Relaxed surfaces of LaCa3Fe8As8 (P4/mmm)

Miller indices refer to the conventional cell with roughly a = 5.5 Å, c = 12.2 Å. A slab's termination, or an adsorbate's site, needn't be the most stable one. Unless it was free, the lattice is the bulk crystal's, which may come from another functional.

A (001) slab (16 As, 6 Ca, 16 Fe and 2 La atoms), relaxed in r2SCAN with the first 22 atoms held:
40
Lattice="5.6272 0 0 0 10.8296 0 0 0 27.8812" pbc="T T F"
Ca 5.626 2.707 7.192
Ca 5.626 8.122 7.192
As 5.626 0 8.116
As 5.626 5.415 8.116
As 2.812 2.707 8.157
As 2.812 8.122 8.157
Fe 1.422 1.335 9.613
Fe 4.203 1.336 9.613
Fe 1.422 4.08 9.613
Fe 4.203 4.078 9.613
Fe 1.422 6.75 9.613
Fe 4.203 6.751 9.613
Fe 1.422 9.495 9.613
Fe 4.203 9.493 9.613
As 0 2.707 11.048
As 0 8.122 11.048
As 2.814 0 11.067
As 2.814 5.415 11.067
La 0 0 12.691
Ca 2.814 2.707 12.691
La 0 5.415 12.691
Ca 2.814 8.122 12.691
As 2.814 0 14.308
As 0 2.707 14.333
As 2.814 5.415 14.308
As 0 8.122 14.333
Fe 1.39 1.348 15.765
Fe 4.236 1.35 15.765
Fe 1.39 4.067 15.765
Fe 4.236 4.065 15.765
Fe 1.39 6.763 15.765
Fe 4.236 6.764 15.765
Fe 1.39 9.482 15.765
Fe 4.236 9.48 15.765
As 2.812 2.707 17.229
As 2.812 8.122 17.229
As 5.626 0 17.25
As 5.626 5.415 17.25
Ca 2.81 0 18.193
Ca 2.81 5.415 18.193

A (001) slab with H added as an adsorbate (32 As, 12 Ca, 32 Fe, 1 H and 4 La atoms), relaxed in r2SCAN with the first 44 atoms held:
81
Lattice="-11.2543 0 0 -5.6272 -10.8296 0 0 0 27.8812" pbc="T T F"
Ca -8.441 -5.415 7.182
Ca -2.813 -5.415 7.182
Ca -8.441 0 7.182
Ca -2.813 0 7.182
As -14.069 -8.122 8.146
As -8.442 -8.122 8.146
As -11.255 -5.415 8.124
As -5.628 -5.415 8.124
As -8.442 -2.707 8.146
As -2.815 -2.707 8.146
As -5.628 0 8.124
As -0.001 0 8.124
Fe -15.493 -9.482 9.611
Fe -12.645 -9.479 9.61
Fe -9.865 -9.482 9.611
Fe -7.018 -9.479 9.61
Fe -12.645 -6.765 9.61
Fe -9.865 -6.763 9.611
Fe -7.018 -6.765 9.61
Fe -4.238 -6.763 9.611
Fe -12.645 -4.064 9.61
Fe -9.865 -4.067 9.611
Fe -7.018 -4.064 9.61
Fe -4.238 -4.067 9.611
Fe -7.018 -1.351 9.61
Fe -1.391 -1.351 9.61
Fe -9.865 -1.348 9.611
Fe -4.238 -1.348 9.611
As -11.254 -8.122 11.048
As -5.627 -8.122 11.048
As -11.254 -2.707 11.048
As -5.627 -2.707 11.048
As -8.441 -5.415 11.067
As -2.814 -5.415 11.067
As -8.441 0 11.067
As -2.814 0 11.067
Ca -14.068 -8.122 12.691
Ca -8.441 -8.122 12.691
La -11.254 -5.415 12.691
La -5.627 -5.415 12.691
Ca -8.441 -2.707 12.691
Ca -2.814 -2.707 12.691
La -5.627 0 12.691
La 0 0 12.691
As -11.255 -8.119 14.316
As -5.628 -8.124 14.319
As -8.442 -5.412 14.316
As -2.814 -5.411 14.316
As -11.256 -2.708 14.313
As -5.628 -2.709 14.319
As -8.443 -0.006 14.314
As -2.813 -0.006 14.315
Fe -15.462 -9.492 15.76
Fe -12.675 -9.49 15.754
Fe -9.836 -9.491 15.754
Fe -7.049 -9.492 15.761
Fe -12.676 -6.754 15.761
Fe -9.835 -6.754 15.761
Fe -7.048 -6.755 15.76
Fe -4.209 -6.754 15.76
Fe -12.673 -4.075 15.76
Fe -9.839 -4.076 15.759
Fe -7.041 -4.075 15.773
Fe -4.216 -4.075 15.774
Fe -9.839 -1.341 15.758
Fe -7.042 -1.342 15.771
Fe -4.214 -1.342 15.772
Fe -1.418 -1.342 15.76
As -14.069 -8.124 17.209
As -8.443 -8.125 17.209
As -5.629 -5.41 17.24
As -8.446 -2.707 17.197
As -2.811 -2.707 17.2
As -5.629 -0.003 17.232
As -5.628 -10.827 17.251
As -11.256 -5.42 17.254
Ca -11.256 -8.144 18.225
Ca -5.628 -8.106 18.222
Ca -11.255 -2.708 18.235
Ca -5.627 -2.706 18.575
H -5.636 -2.681 20.631

A (001) slab (32 As, 12 Ca, 32 Fe and 4 La atoms), relaxed in r2SCAN with the first 44 atoms held:
80
Lattice="-11.2543 0 0 -5.6272 -10.8296 0 0 0 27.8812" pbc="T T F"
Ca -8.441 -5.415 7.182
Ca -2.813 -5.415 7.182
Ca -8.441 0 7.182
Ca -2.813 0 7.182
As -14.069 -8.122 8.146
As -8.442 -8.122 8.146
As -11.255 -5.415 8.124
As -5.628 -5.415 8.124
As -8.442 -2.707 8.146
As -2.815 -2.707 8.146
As -5.628 0 8.124
As -0.001 0 8.124
Fe -15.493 -9.482 9.611
Fe -12.645 -9.479 9.61
Fe -9.865 -9.482 9.611
Fe -7.018 -9.479 9.61
Fe -12.645 -6.765 9.61
Fe -9.865 -6.763 9.611
Fe -7.018 -6.765 9.61
Fe -4.238 -6.763 9.611
Fe -12.645 -4.064 9.61
Fe -9.865 -4.067 9.611
Fe -7.018 -4.064 9.61
Fe -4.238 -4.067 9.611
Fe -7.018 -1.351 9.61
Fe -1.391 -1.351 9.61
Fe -9.865 -1.348 9.611
Fe -4.238 -1.348 9.611
As -11.254 -8.122 11.048
As -5.627 -8.122 11.048
As -11.254 -2.707 11.048
As -5.627 -2.707 11.048
As -8.441 -5.415 11.067
As -2.814 -5.415 11.067
As -8.441 0 11.067
As -2.814 0 11.067
Ca -14.068 -8.122 12.691
Ca -8.441 -8.122 12.691
La -11.254 -5.415 12.691
La -5.627 -5.415 12.691
Ca -8.441 -2.707 12.691
Ca -2.814 -2.707 12.691
La -5.627 0 12.691
La 0 0 12.691
As -11.254 -8.122 14.33
As -5.627 -8.122 14.33
As -8.441 -5.414 14.319
As -2.813 -5.414 14.319
As -11.254 -2.707 14.33
As -5.627 -2.707 14.331
As -8.441 0 14.319
As -2.813 0 14.32
Fe -15.459 -9.492 15.765
Fe -12.676 -9.492 15.766
Fe -9.832 -9.492 15.766
Fe -7.049 -9.492 15.766
Fe -12.676 -6.752 15.765
Fe -9.832 -6.751 15.765
Fe -7.049 -6.752 15.766
Fe -4.205 -6.751 15.766
Fe -12.677 -4.076 15.766
Fe -9.832 -4.077 15.766
Fe -7.049 -4.077 15.767
Fe -4.205 -4.077 15.767
Fe -9.832 -1.337 15.766
Fe -7.049 -1.337 15.767
Fe -4.205 -1.337 15.767
Fe -1.422 -1.338 15.767
As -14.068 -8.122 17.222
As -8.441 -8.122 17.222
As -8.441 -2.707 17.222
As -2.814 -2.707 17.223
As -11.254 -5.414 17.261
As -5.627 -5.415 17.263
As -5.627 0.001 17.263
As 0 0 17.261
Ca -11.254 -8.121 18.187
Ca -5.627 -8.123 18.187
Ca -11.254 -2.707 18.188
Ca -5.627 -2.707 18.189

A (001) slab with CO added as an adsorbate (32 As, 1 C, 12 Ca, 32 Fe, 4 La and 1 O atoms), relaxed in r2SCAN with the first 44 atoms held:
82
Lattice="-11.2543 0 0 -5.6272 -10.8296 0 0 0 27.8812" pbc="T T F"
Ca -11.255 -8.122 7.192
Ca -5.628 -8.122 7.192
Ca -11.255 -2.707 7.192
Ca -5.628 -2.707 7.192
As -11.256 -5.415 8.116
As -5.628 -5.415 8.116
As -5.628 0 8.116
As -0.001 0 8.116
As -14.07 -8.122 8.157
As -8.442 -8.122 8.157
As -8.442 -2.707 8.157
As -2.815 -2.707 8.157
Fe -15.459 -9.495 9.613
Fe -12.678 -9.493 9.613
Fe -9.832 -9.495 9.613
Fe -7.051 -9.493 9.613
Fe -12.678 -6.751 9.613
Fe -7.051 -6.751 9.613
Fe -9.832 -6.75 9.613
Fe -4.205 -6.75 9.613
Fe -12.678 -4.078 9.613
Fe -9.832 -4.08 9.613
Fe -7.051 -4.078 9.613
Fe -4.205 -4.08 9.613
Fe -9.832 -1.335 9.613
Fe -7.051 -1.336 9.613
Fe -4.205 -1.335 9.613
Fe -1.424 -1.336 9.613
As -11.254 -8.122 11.048
As -5.627 -8.122 11.048
As -11.254 -2.707 11.048
As -5.627 -2.707 11.048
As -8.441 -5.415 11.067
As -2.814 -5.415 11.067
As -8.441 0 11.067
As -2.814 0 11.067
Ca -14.068 -8.122 12.691
Ca -8.441 -8.122 12.691
La -11.254 -5.415 12.691
La -5.627 -5.415 12.691
Ca -8.441 -2.707 12.691
Ca -2.814 -2.707 12.691
La -5.627 0 12.691
La 0 0 12.691
As -14.068 -10.822 14.324
As -8.441 -10.79 14.264
As -11.253 -8.125 14.346
As -5.629 -8.125 14.346
As -14.068 -5.455 14.259
As -8.441 -5.427 14.331
As -11.232 -2.708 14.331
As -5.65 -2.708 14.331
Fe -12.61 -4.143 15.689
Fe -4.272 -4.143 15.69
Fe -4.268 -1.279 15.698
Fe -1.36 -1.279 15.697
Fe -15.486 -9.473 15.788
Fe -12.65 -9.473 15.787
Fe -9.862 -9.485 15.782
Fe -7.02 -9.485 15.782
Fe -12.647 -6.762 15.774
Fe -9.859 -6.78 15.794
Fe -7.023 -6.78 15.793
Fe -4.235 -6.762 15.774
Fe -9.853 -4.062 15.786
Fe -7.029 -4.062 15.786
Fe -9.852 -1.353 15.784
Fe -7.03 -1.353 15.784
As -2.813 -2.711 16.97
As -8.441 -8.161 17.266
As -14.068 -8.088 17.258
As -11.255 -5.412 17.257
As -5.627 -5.412 17.257
As -8.441 -2.707 17.261
As -11.252 -0.007 17.258
As -5.631 -0.007 17.258
Ca -14.068 -10.809 18.216
Ca -8.441 -5.436 18.214
Ca -2.814 -5.297 18.266
Ca -2.814 -0.144 18.273
C -2.818 -2.446 19.444
O -2.82 -3.494 19.991

A (001) slab with CO added as an adsorbate (32 As, 1 C, 12 Ca, 32 Fe, 4 La and 1 O atoms), relaxed in r2SCAN with the first 44 atoms held:
82
Lattice="-11.2543 0 0 -5.6272 -10.8296 0 0 0 27.8812" pbc="T T F"
Ca -8.441 -5.415 7.182
Ca -2.813 -5.415 7.182
Ca -8.441 0 7.182
Ca -2.813 0 7.182
As -14.069 -8.122 8.146
As -8.442 -8.122 8.146
As -11.255 -5.415 8.124
As -5.628 -5.415 8.124
As -8.442 -2.707 8.146
As -2.815 -2.707 8.146
As -5.628 0 8.124
As -0.001 0 8.124
Fe -15.493 -9.482 9.611
Fe -12.645 -9.479 9.61
Fe -9.865 -9.482 9.611
Fe -7.018 -9.479 9.61
Fe -12.645 -6.765 9.61
Fe -9.865 -6.763 9.611
Fe -7.018 -6.765 9.61
Fe -4.238 -6.763 9.611
Fe -12.645 -4.064 9.61
Fe -9.865 -4.067 9.611
Fe -7.018 -4.064 9.61
Fe -4.238 -4.067 9.611
Fe -7.018 -1.351 9.61
Fe -1.391 -1.351 9.61
Fe -9.865 -1.348 9.611
Fe -4.238 -1.348 9.611
As -11.254 -8.122 11.048
As -5.627 -8.122 11.048
As -11.254 -2.707 11.048
As -5.627 -2.707 11.048
As -8.441 -5.415 11.067
As -2.814 -5.415 11.067
As -8.441 0 11.067
As -2.814 0 11.067
Ca -14.068 -8.122 12.691
Ca -8.441 -8.122 12.691
La -11.254 -5.415 12.691
La -5.627 -5.415 12.691
Ca -8.441 -2.707 12.691
Ca -2.814 -2.707 12.691
La -5.627 0 12.691
La 0 0 12.691
As -11.255 -8.115 14.342
As -5.627 -8.094 14.291
As -14.066 -5.414 14.334
As -8.443 -5.414 14.334
As -11.254 -2.738 14.293
As -5.627 -2.714 14.339
As -8.421 0 14.318
As -2.834 0 14.318
Fe -15.425 -9.424 15.699
Fe -7.085 -9.424 15.699
Fe -9.801 -1.403 15.705
Fe -1.454 -1.403 15.705
Fe -12.666 -9.494 15.784
Fe -9.843 -9.494 15.785
Fe -7.047 -6.758 15.776
Fe -4.207 -6.758 15.777
Fe -12.67 -6.743 15.789
Fe -9.839 -6.743 15.79
Fe -12.674 -4.072 15.782
Fe -9.836 -4.072 15.783
Fe -7.043 -4.087 15.785
Fe -4.212 -4.087 15.785
Fe -7.038 -1.337 15.782
Fe -4.217 -1.337 15.783
As 0 -0.001 17.013
As -14.068 -8.125 17.232
As -8.441 -8.125 17.232
As -8.437 -2.705 17.232
As -2.818 -2.705 17.232
As -5.628 -5.453 17.288
As -11.255 -5.379 17.292
As -5.628 -0.001 17.288
Ca -11.255 -8.103 18.209
Ca -5.627 -2.728 18.208
Ca -5.627 -8.24 18.267
Ca -11.254 -2.571 18.272
C -11.252 -0.268 19.476
O -5.623 -10.047 20.018
